Relaxed structures from a DFT study of a Si dangling bond (backed by three N) near the interface of SiO2 on Si3N4 (model 2)

They can include metastable forms and reference structures, such as a clean host or a free molecule. Learned potentials proposed many of the starting structures, and made any amorphous part.

A periodic cell (H16N81O72Si94, charge -1), relaxed in r2SCAN:
263
Lattice="11.3 0 0 0 11.3 0 -0.2279 0.9257 25.4412" pbc="T T T"
Si 1.507 0.662 0.144
O 9.886 2.128 0.098
O 3.087 3.387 0.108
O 10.499 9.247 0.106
H 6.287 5.022 0.411
H 2.435 9.161 0.684
N 7.23 5.17 0.758
O 10.672 6.557 0.822
Si 8.715 1.297 0.915
N 2.086 5.824 0.87
O 2.892 0.944 0.964
H 7.644 9.011 0.95
N 0.325 0.138 1.24
H 2.569 6.658 1.193
N 6.99 8.293 1.217
N 7.382 2.333 1.341
Si 0.232 9.69 1.294
Si 3.103 2.485 1.474
N 1.835 9.081 1.497
N 9.581 4.241 1.557
Si 7.311 6.621 1.657
Si 7.865 3.918 1.789
N 1.548 3.006 2.206
Si 1.718 4.814 2.217
Si 10.179 5.749 2.172
Si 5.96 1.476 2.328
N 9.23 0.822 2.515
N 4.463 2.753 2.478
N 5.856 6.678 2.518
Si 5.877 8.369 2.53
Si 10.807 0.178 2.775
N 8.73 6.523 2.756
N 10.811 9.748 2.835
N 4.306 8.891 2.925
N 0.357 5.568 3.048
Si 2.677 9.32 3.005
H 5.326 6.026 3.061
H 2.986 0.345 3.182
H 10.116 9.121 3.21
N 7.483 4.264 3.484
N 2.746 4.895 3.586
N 2.823 10.87 3.808
Si 1.106 2.442 3.876
Si 3.796 3.518 3.904
Si 8.439 1.23 3.999
N 6.8 1.729 3.982
N 0.275 0.934 4.117
N 6.465 8.927 4.112
Si 8.159 5.666 4.164
N 1.952 8.312 4.204
H 0.982 8.596 4.33
Si 1.212 5.082 4.489
N 2.658 2.411 4.593
Si 4.802 8.802 4.596
Si 6.691 3.312 4.685
N 0.35 3.635 4.902
N 9.203 2.439 5.054
N 5.041 3.765 5.061
N 9.565 5.462 5.205
N 7.019 6.418 5.24
N 4.243 7.219 5.201
N 8.851 11.259 5.198
Si 7.31 8.127 5.342
Si 3.347 11.145 5.446
Si 2.584 7.428 5.508
N 8.994 8.24 5.538
Si 10.08 3.837 5.602
Si 0.421 0.269 5.775
N 1.745 5.925 5.813
N 4.251 9.786 5.862
N 11.198 9.903 5.938
Si 9.453 9.844 5.965
N 4.275 1.113 6.207
Si 2.837 2.034 6.23
Si 5.527 6.708 6.154
N 1.974 0.495 6.348
Si 9.213 1.268 6.286
N 7.34 3.795 6.258
Si 9.567 6.783 6.38
N 6.25 8.228 6.728
Si 4.865 3.863 6.808
N 10.769 1.151 6.933
N 2.065 8.035 7.08
Si 0.522 8.817 7.15
N 3.188 3.477 7.161
N 11.007 7.223 7.176
Si 5.322 9.581 7.226
Si 7.21 5.179 7.333
N 5.457 5.463 7.311
Si 1.256 6.465 7.331
N 10.18 3.815 7.423
N 8.793 10.026 7.546
N 6.131 11.062 7.514
N 8.206 1.441 7.646
Si 5.028 1.073 7.718
Si 7.294 2.852 7.725
N 8.582 6.18 7.657
N 5.623 2.653 7.836
Si 10.839 2.373 8.128
Si 7.697 11.17 8.134
H 9.012 9.29 8.206
N 1.129 2.652 8.643
Si 2.367 3.801 8.606
Si 9.271 4.835 8.566
N 0.141 9.544 8.623
H 11.097 10.493 8.561
N 7.709 4.141 8.745
N 1.812 5.482 8.676
N 4.606 9.367 8.736
H 4.116 8.485 8.923
N 4.26 0.805 9.294
H 7.698 11.016 9.561
N 10.363 1.905 9.836
N 10.091 5.249 10.02
Si 4.489 10.526 9.955
N 3.217 3.434 10.146
Si 2.197 6.407 10.065
N 3.685 7.275 10.066
Si 0.721 2.168 10.244
Si 0.02 8.838 10.158
H 4.573 6.841 10.28
N 1.349 7.838 10.427
Si 3.569 1.778 10.522
N 9.747 8.123 10.599
H 7.06 8.425 10.6
N 1.945 1.155 10.812
N 3.073 10.074 10.94
Si 9.632 6.514 11.06
Si 2.887 8.405 11.114
N 7.843 1.577 11.239
N 0.217 10.181 11.174
N 5.747 10.714 11.163
N 0.71 3.522 11.266
Si 9.5 1.995 11.372
H 7.23 2.377 11.352
Si 8.266 8.671 11.386
Si 2.291 3.981 11.525
Si 10.703 4.514 11.511
N 8.598 10.341 11.456
N 2.245 5.628 11.6
O 8.054 6.313 11.616
Si 1.708 10.964 11.554
Si 7.279 11.359 11.736
Si 10.137 10.643 12.035
N 4.413 1.62 12.118
N 9.517 3.51 12.188
N 10.717 6.048 12.349
N 10.428 0.993 12.436
O 4.641 5.372 12.422
Si 5.099 11.376 12.601
N 3.241 7.878 12.704
Si 3.262 6.196 12.842
O 2.675 3.398 12.976
O 7.036 3.935 12.956
N 8.168 8.258 13.109
Si 7.806 6.584 13.264
N 1.553 11.224 13.303
Si 5.732 4.763 13.441
H 3.588 8.525 13.394
N 6.634 11.405 13.392
Si 3.922 2.549 13.51
Si 8.575 3.897 13.542
O 4.065 10.524 13.489
N 10.3 10.157 13.681
Si -0.056 11.592 13.825
O 6.371 6.193 13.951
N 8.87 5.498 14.128
Si 10.405 6.283 14.062
O 4.943 3.59 14.258
Si 9.178 9.056 14.281
Si 2.893 11.29 14.321
O 2.893 5.774 14.367
O 3.452 1.491 14.631
O 8.765 2.8 14.732
O 10.087 7.756 14.737
O 0.317 5.694 14.952
Si 6.923 11.006 15.041
O 0.079 0.92 15.282
O 8.166 9.93 15.257
Si 1.816 5.557 15.552
O 5.605 10.32 15.713
O 2.873 10.545 15.75
O 7.136 1.097 15.89
Si 8.275 2.213 16.172
O 1.882 4.057 16.163
Si 4.246 10.143 16.556
O 2.172 6.653 16.692
Si 10.968 0.883 16.853
O 9.421 1.339 16.935
O 4.041 8.589 16.918
O 7.82 3.514 17.058
O 3.028 2.011 17.329
Si 1.79 3.034 17.411
O 9.01 5.967 17.404
O 0.465 2.118 17.501
O 10.671 8.089 17.531
O 0.056 10.717 17.478
Si 2.955 7.665 17.685
O 4.327 11.061 17.88
Si 7.899 4.883 17.95
O 6.407 5.557 18.068
Si 0.244 9.274 18.246
Si 10.109 6.767 18.307
O 1.797 8.684 18.317
Si 3.756 1.139 18.47
O 0.098 5.865 18.734
O 3.943 6.773 18.658
O 1.815 3.874 18.784
O 4.953 2.064 19.036
Si 5.259 5.944 19.183
O 8.489 4.556 19.416
O 2.711 0.82 19.683
Si 0.847 4.783 19.7
O 9.411 7.293 19.679
O 10.857 9.474 19.724
O 4.691 4.565 19.819
O 8.782 2.109 20.104
Si 4.956 3.063 20.314
O 10.935 3.863 20.312
Si 9.329 3.635 20.441
O 6.016 6.742 20.382
Si 9.88 8.515 20.636
O 1.89 5.458 20.739
O 6.436 11.759 20.77
Si 7.486 1.683 20.995
O 6.436 2.95 20.975
Si 2.942 1.146 21.262
O 3.742 2.585 21.31
O 8.533 9.174 21.252
O 10.797 7.956 21.847
O 8.909 4.004 21.944
O 3.981 11.338 21.854
O 1.525 1.109 22.047
Si 5.918 6.5 21.997
Si 2.661 6.034 22.073
Si 5.572 11.317 22.115
O 4.289 6.245 22.201
O 2.116 7.552 22.174
O 8.164 1.311 22.422
O 6.106 9.844 22.372
Si 7.527 9.103 22.548
O 1.128 9.928 22.549
O 6.642 5.189 22.563
O 6.886 7.613 22.723
Si 0.826 8.357 22.681
Si 0.794 11.399 23.119
Si 7.921 4.423 23.17
O 2.124 5.037 23.221
O 5.88 0.927 23.437
O 10.482 11.528 23.356
O 8.39 9.813 23.746
Si 7.342 1.563 23.81
O 7.234 3.16 23.918
O 8.884 5.182 24.214
O 0.59 7.997 24.219
Si 9.358 10.959 24.446
O 1.019 2.826 24.539
Si 1.544 4.372 24.579
O 1.507 11.617 24.564
N 0.14 5.272 25.055
N 8.268 12.199 25.11
Si 9.858 4.661 25.439
Si 0.422 6.947 25.413

A periodic cell (H16N81O72Si94, charge +1), relaxed in r2SCAN:
263
Lattice="11.3 0 0 0 11.3 0 -0.2279 0.9257 25.4412" pbc="T T T"
Si 1.528 0.65 0.129
O 9.867 2.138 0.088
O 3.123 3.396 0.119
O 10.489 9.25 0.11
H 6.366 5.017 0.281
N 7.257 5.186 0.732
H 2.425 9.156 0.677
O 10.682 6.541 0.807
Si 8.738 1.258 0.865
N 2.103 5.832 0.861
H 7.614 9.014 0.887
O 2.919 0.935 0.978
H 2.625 6.654 1.148
N 0.331 0.157 1.23
N 6.973 8.305 1.204
N 7.321 2.35 1.32
Si 0.228 9.698 1.282
Si 3.072 2.48 1.453
N 9.619 4.216 1.549
N 1.829 9.097 1.494
Si 7.307 6.643 1.627
Si 7.929 3.994 1.765
N 1.583 3.017 2.22
Si 1.74 4.841 2.212
Si 10.202 5.751 2.159
N 9.212 0.852 2.489
Si 6.094 2.165 2.489
N 4.496 2.751 2.477
N 5.847 6.667 2.485
Si 5.866 8.358 2.527
N 8.724 6.492 2.722
Si 10.81 0.195 2.755
N 10.797 9.776 2.821
N 4.31 8.917 2.923
N 0.372 5.568 3.04
Si 2.669 9.309 3.004
H 5.358 6.036 3.09
H 10.135 9.139 3.233
H 2.471 0.361 3.345
N 7.471 4.237 3.474
N 2.769 4.903 3.583
N 2.818 10.854 3.828
Si 1.097 2.462 3.889
Si 8.482 1.221 4.003
N 6.787 1.735 3.971
Si 3.775 3.549 3.981
N 0.271 0.951 4.1
N 6.469 8.942 4.086
Si 8.156 5.685 4.156
N 1.951 8.261 4.172
H 0.988 8.56 4.319
Si 1.205 5.093 4.495
N 2.658 2.419 4.603
Si 4.809 8.802 4.602
Si 6.739 3.36 4.791
N 0.333 3.644 4.895
N 9.15 2.454 5.052
N 5.066 3.768 5.082
N 9.551 5.462 5.19
N 7.002 6.433 5.185
N 4.251 7.213 5.187
N 8.832 11.269 5.185
Si 7.311 8.135 5.319
Si 2.589 7.423 5.504
N 8.994 8.241 5.514
Si 3.344 11.143 5.462
Si 10.067 3.849 5.624
Si 0.411 0.273 5.78
N 1.762 5.911 5.816
N 4.254 9.788 5.856
N 11.192 9.91 5.92
Si 9.45 9.843 5.959
Si 5.539 6.712 6.146
N 4.27 1.119 6.216
N 1.964 0.507 6.34
Si 9.192 1.27 6.304
Si 2.832 2.033 6.262
N 7.373 3.821 6.314
Si 9.557 6.788 6.381
N 6.253 8.233 6.7
N 10.758 1.178 6.907
Si 4.852 3.871 6.853
N 11.01 7.216 7.149
N 2.063 8.039 7.059
Si 0.517 8.815 7.142
N 3.183 3.489 7.161
Si 5.329 9.584 7.232
N 5.462 5.474 7.315
Si 1.263 6.464 7.336
N 10.168 3.819 7.423
Si 7.2 5.188 7.427
N 8.792 10.04 7.527
N 6.14 11.071 7.483
Si 5.03 1.07 7.736
N 8.197 1.446 7.66
N 8.577 6.185 7.66
N 5.629 2.66 7.84
Si 7.302 2.858 7.785
Si 10.839 2.379 8.141
Si 7.69 11.163 8.145
H 9.126 9.383 8.223
N 1.136 2.644 8.626
Si 2.362 3.805 8.624
Si 9.289 4.851 8.593
N 0.111 9.526 8.608
H 11.175 10.509 8.583
N 1.818 5.487 8.672
N 4.637 9.365 8.741
N 7.716 4.154 8.794
H 4.171 8.469 8.953
N 4.274 0.803 9.294
H 7.699 10.993 9.565
N 10.366 1.912 9.823
N 10.114 5.264 10.022
Si 4.506 10.523 9.971
N 3.227 3.434 10.138
Si 2.208 6.411 10.072
N 3.701 7.275 10.057
Si 0.728 2.163 10.246
Si 0.024 8.834 10.164
H 4.573 6.831 10.314
N 1.362 7.842 10.412
Si 3.581 1.778 10.532
N 9.757 8.125 10.595
H 7.073 8.427 10.591
N 1.956 1.152 10.798
N 3.082 10.075 10.929
Si 9.646 6.522 11.078
Si 2.9 8.407 11.114
N 7.847 1.583 11.227
N 0.723 3.53 11.244
N 0.229 10.189 11.154
N 5.762 10.719 11.166
Si 9.504 2.001 11.378
H 7.242 2.379 11.403
Si 8.272 8.677 11.387
N 8.608 10.349 11.439
Si 2.302 3.984 11.527
Si 10.719 4.52 11.525
N 2.257 5.631 11.597
O 8.067 6.316 11.614
Si 1.72 10.964 11.556
Si 7.293 11.364 11.751
Si 10.149 10.649 12.025
N 4.423 1.623 12.114
N 9.527 3.517 12.185
N 10.452 0.999 12.416
O 4.648 5.368 12.415
N 10.734 6.052 12.355
Si 5.112 11.379 12.608
N 3.257 7.879 12.697
Si 3.276 6.197 12.847
O 2.679 3.391 12.971
O 7.048 3.937 12.952
N 8.178 8.265 13.104
Si 7.814 6.59 13.267
N 1.564 11.224 13.297
Si 5.742 4.764 13.438
H 3.599 8.526 13.391
N 6.646 11.414 13.395
Si 3.93 2.551 13.514
Si 8.585 3.904 13.547
O 4.072 10.523 13.48
N 10.306 10.165 13.666
Si -0.044 11.594 13.822
O 6.376 6.197 13.943
N 8.879 5.506 14.126
Si 10.415 6.29 14.075
O 4.951 3.592 14.254
Si 9.188 9.064 14.281
Si 2.902 11.285 14.323
O 2.901 5.775 14.365
O 3.463 1.487 14.627
O 8.78 2.802 14.728
O 10.097 7.766 14.735
O 0.328 5.699 14.958
Si 6.935 11.012 15.05
O 0.09 0.921 15.277
O 8.179 9.938 15.255
Si 1.828 5.56 15.556
O 5.613 10.326 15.709
O 2.884 10.541 15.749
O 7.149 1.103 15.892
Si 8.292 2.216 16.172
O 1.896 4.057 16.156
Si 4.258 10.142 16.557
O 2.187 6.652 16.695
Si 10.984 0.885 16.851
O 9.438 1.345 16.935
O 4.058 8.588 16.921
O 7.835 3.517 17.055
O 3.055 2.023 17.327
Si 1.809 3.036 17.404
O 9.023 5.968 17.4
O 0.488 2.115 17.499
O 10.682 8.095 17.53
O 0.07 10.72 17.476
Si 2.969 7.668 17.686
Si 7.908 4.886 17.94
O 4.338 11.061 17.882
O 6.417 5.559 18.057
Si 0.261 9.278 18.24
Si 10.119 6.773 18.299
O 1.811 8.685 18.32
Si 3.772 1.142 18.465
O 0.107 5.872 18.737
O 3.953 6.775 18.667
O 1.83 3.877 18.779
O 4.971 2.058 19.05
Si 5.273 5.947 19.17
O 8.486 4.559 19.417
O 2.72 0.83 19.68
Si 0.856 4.782 19.687
O 9.415 7.296 19.675
O 10.874 9.475 19.725
O 4.714 4.571 19.829
O 8.794 2.109 20.096
Si 4.968 3.067 20.315
O 10.945 3.865 20.31
Si 9.341 3.638 20.421
O 6.042 6.739 20.374
Si 9.887 8.52 20.62
O 1.895 5.449 20.743
O 6.454 11.746 20.771
Si 7.497 1.678 20.973
O 6.445 2.94 20.996
O 8.542 9.188 21.247
Si 2.953 1.159 21.251
O 3.754 2.595 21.319
O 8.923 4 21.94
O 10.789 7.963 21.851
O 3.983 11.346 21.859
Si 2.681 6.044 22.046
Si 5.931 6.502 21.98
O 1.538 1.125 22.054
Si 5.573 11.315 22.103
O 4.304 6.258 22.197
O 2.123 7.555 22.168
O 8.183 1.311 22.412
O 6.108 9.847 22.392
Si 7.531 9.101 22.527
O 1.129 9.933 22.544
O 6.64 5.19 22.585
O 6.901 7.611 22.719
Si 0.83 8.36 22.657
Si 7.932 4.424 23.145
Si 0.807 11.404 23.101
O 2.165 5.054 23.228
O 5.885 0.935 23.435
O 10.495 11.545 23.373
O 8.39 9.811 23.745
Si 7.346 1.568 23.772
O 7.27 3.164 23.948
O 8.893 5.186 24.209
O 0.605 8.006 24.209
Si 9.365 10.944 24.421
O 1.056 2.837 24.56
Si 1.58 4.385 24.559
O 1.52 11.611 24.561
N 0.17 5.269 25.056
N 8.249 12.193 25.108
Si 9.886 4.668 25.399
Si 0.443 6.955 25.389

A periodic cell (H16N81O72Si94, net moment 1 μB), relaxed in r2SCAN:
263
Lattice="11.3 0 0 0 11.3 0 -0.2279 0.9257 25.4412" pbc="T T T"
Si 1.516 0.654 0.14
O 9.867 2.134 0.095
O 3.106 3.387 0.117
O 10.489 9.25 0.112
H 6.311 5.017 0.365
H 2.425 9.157 0.679
N 7.237 5.17 0.75
O 10.673 6.546 0.815
Si 8.716 1.28 0.894
N 2.093 5.825 0.862
H 7.632 9.002 0.926
O 2.907 0.932 0.975
N 0.326 0.147 1.239
H 2.6 6.651 1.165
N 6.977 8.292 1.211
N 7.347 2.338 1.342
Si 0.226 9.694 1.291
Si 3.09 2.477 1.466
N 1.829 9.088 1.496
N 9.589 4.227 1.556
Si 7.309 6.625 1.647
Si 7.884 3.948 1.79
N 1.568 3.007 2.213
Si 1.728 4.824 2.211
Si 10.186 5.747 2.166
Si 6.002 1.774 2.395
N 9.216 0.835 2.505
N 4.484 2.744 2.48
N 5.85 6.666 2.506
Si 5.87 8.354 2.531
N 8.729 6.513 2.742
Si 10.805 0.186 2.768
N 10.801 9.762 2.831
N 4.311 8.91 2.922
N 0.364 5.562 3.041
Si 2.672 9.311 3.004
H 5.345 6.022 3.083
H 10.123 9.128 3.224
H 2.69 0.376 3.26
N 7.49 4.258 3.487
N 2.758 4.895 3.579
N 2.81 10.855 3.825
Si 1.101 2.451 3.884
Si 3.79 3.53 3.936
Si 8.457 1.229 4.005
N 6.792 1.742 3.973
N 0.272 0.942 4.109
N 6.468 8.935 4.098
Si 8.165 5.677 4.163
N 1.953 8.281 4.185
H 0.988 8.576 4.324
Si 1.212 5.085 4.489
N 2.66 2.412 4.593
Si 4.807 8.805 4.599
Si 6.71 3.342 4.727
N 0.345 3.639 4.899
N 9.181 2.446 5.054
N 5.051 3.77 5.068
N 9.566 5.465 5.2
N 7.015 6.428 5.214
N 4.25 7.217 5.19
N 8.84 11.265 5.193
Si 7.313 8.133 5.331
Si 2.589 7.424 5.505
N 8.996 8.242 5.527
Si 3.342 11.144 5.458
Si 10.075 3.843 5.613
Si 0.417 0.272 5.778
N 1.756 5.917 5.812
N 4.251 9.787 5.859
N 11.197 9.908 5.929
Si 9.452 9.846 5.963
Si 5.536 6.712 6.148
N 4.273 1.117 6.21
Si 2.836 2.035 6.244
N 1.968 0.506 6.347
Si 9.204 1.27 6.296
N 7.354 3.806 6.278
Si 9.565 6.787 6.381
N 6.251 8.234 6.712
Si 4.859 3.869 6.827
N 10.764 1.163 6.922
N 2.066 8.037 7.067
Si 0.522 8.816 7.146
N 3.185 3.484 7.159
N 11.011 7.221 7.164
Si 5.325 9.584 7.229
N 5.461 5.47 7.309
Si 1.262 6.465 7.332
N 10.174 3.817 7.422
Si 7.207 5.182 7.372
N 8.792 10.034 7.538
N 6.135 11.068 7.498
Si 5.029 1.073 7.727
N 8.201 1.445 7.652
Si 7.296 2.856 7.749
N 8.581 6.183 7.657
N 5.624 2.658 7.835
Si 10.839 2.376 8.135
Si 7.693 11.168 8.139
H 9.067 9.334 8.216
N 1.132 2.65 8.635
Si 2.365 3.803 8.614
Si 9.28 4.843 8.578
N 0.129 9.536 8.615
H 11.135 10.503 8.57
N 1.817 5.486 8.673
N 4.62 9.367 8.738
N 7.712 4.148 8.763
H 4.144 8.477 8.939
N 4.267 0.805 9.294
H 7.697 11.007 9.562
N 10.364 1.91 9.83
N 10.101 5.256 10.02
Si 4.497 10.525 9.963
N 3.222 3.435 10.142
Si 2.202 6.41 10.068
N 3.693 7.277 10.061
Si 0.724 2.167 10.245
Si 0.022 8.837 10.16
H 4.573 6.838 10.297
N 1.355 7.84 10.419
Si 3.574 1.779 10.526
N 9.751 8.125 10.595
H 7.066 8.427 10.594
N 1.95 1.155 10.806
N 3.077 10.076 10.934
Si 9.638 6.519 11.067
Si 2.893 8.407 11.114
N 7.844 1.581 11.234
N 0.223 10.185 11.165
N 5.754 10.717 11.165
N 0.716 3.527 11.255
Si 9.502 1.999 11.375
H 7.235 2.379 11.378
Si 8.269 8.675 11.385
N 8.602 10.346 11.447
Si 2.296 3.984 11.526
Si 10.71 4.518 11.517
N 2.251 5.631 11.598
O 8.059 6.316 11.614
Si 1.713 10.965 11.555
Si 7.285 11.362 11.744
Si 10.142 10.647 12.03
N 4.417 1.622 12.116
N 9.521 3.515 12.186
N 10.439 0.997 12.426
O 4.643 5.372 12.418
N 10.724 6.051 12.35
Si 5.104 11.378 12.605
N 3.248 7.88 12.7
Si 3.268 6.198 12.845
O 2.677 3.396 12.973
O 7.041 3.937 12.953
N 8.172 8.262 13.105
Si 7.809 6.588 13.264
N 1.557 11.225 13.3
Si 5.737 4.765 13.439
H 3.592 8.527 13.392
N 6.639 11.41 13.394
Si 3.926 2.551 13.512
Si 8.579 3.902 13.544
O 4.067 10.524 13.485
N 10.302 10.162 13.674
Si -0.051 11.594 13.823
O 6.373 6.196 13.947
N 8.874 5.503 14.126
Si 10.409 6.288 14.067
O 4.946 3.592 14.256
Si 9.182 9.061 14.28
Si 2.897 11.289 14.322
O 2.896 5.775 14.366
O 3.457 1.491 14.63
O 8.771 2.803 14.73
O 10.091 7.762 14.736
O 0.322 5.697 14.953
Si 6.928 11.01 15.046
O 0.083 0.921 15.28
O 8.171 9.934 15.256
Si 1.821 5.56 15.554
O 5.607 10.324 15.712
O 2.877 10.545 15.75
O 7.141 1.101 15.891
Si 8.282 2.216 16.172
O 1.887 4.059 16.161
Si 4.25 10.145 16.558
O 2.177 6.655 16.693
Si 10.974 0.886 16.852
O 9.428 1.344 16.935
O 4.047 8.591 16.922
O 7.825 3.517 17.058
O 3.039 2.02 17.331
Si 1.797 3.038 17.409
O 9.014 5.968 17.403
O 0.474 2.118 17.5
O 10.673 8.093 17.532
O 0.06 10.72 17.478
Si 2.959 7.668 17.686
Si 7.9 4.885 17.947
O 4.33 11.063 17.882
O 6.409 5.559 18.065
Si 0.249 9.277 18.244
Si 10.11 6.772 18.305
O 1.801 8.686 18.32
Si 3.761 1.142 18.47
O 0.099 5.872 18.741
O 3.944 6.774 18.663
O 1.818 3.878 18.783
O 4.959 2.062 19.046
Si 5.262 5.947 19.178
O 8.484 4.559 19.418
O 2.712 0.826 19.683
Si 0.848 4.784 19.697
O 9.406 7.298 19.677
O 10.861 9.476 19.725
O 4.699 4.57 19.826
O 8.784 2.11 20.101
Si 4.958 3.066 20.317
O 10.937 3.865 20.313
Si 9.331 3.638 20.433
O 6.024 6.743 20.38
Si 9.879 8.519 20.629
O 1.888 5.452 20.747
O 6.441 11.754 20.773
Si 7.488 1.682 20.986
O 6.437 2.946 20.988
Si 2.943 1.153 21.259
O 3.744 2.591 21.317
O 8.535 9.184 21.253
O 10.789 7.958 21.847
O 8.912 4.003 21.944
O 3.978 11.344 21.86
Si 5.92 6.503 21.991
O 1.527 1.117 22.053
Si 2.667 6.039 22.064
Si 5.569 11.318 22.112
O 4.293 6.252 22.203
O 2.116 7.554 22.174
O 8.171 1.313 22.419
O 6.103 9.848 22.386
Si 7.526 9.104 22.541
O 1.12 9.93 22.549
O 6.639 5.191 22.574
O 6.89 7.614 22.723
Si 0.823 8.358 22.67
Si 0.796 11.402 23.113
Si 7.924 4.426 23.159
O 2.141 5.047 23.231
O 5.879 0.935 23.439
O 10.485 11.54 23.37
O 8.386 9.815 23.749
Si 7.341 1.568 23.793
O 7.249 3.165 23.935
O 8.887 5.187 24.212
O 0.589 7.999 24.214
Si 9.356 10.954 24.438
O 1.037 2.83 24.554
Si 1.56 4.378 24.575
O 1.511 11.613 24.565
N 0.151 5.267 25.062
N 8.251 12.198 25.114
Si 9.865 4.666 25.423
Si 0.428 6.948 25.402
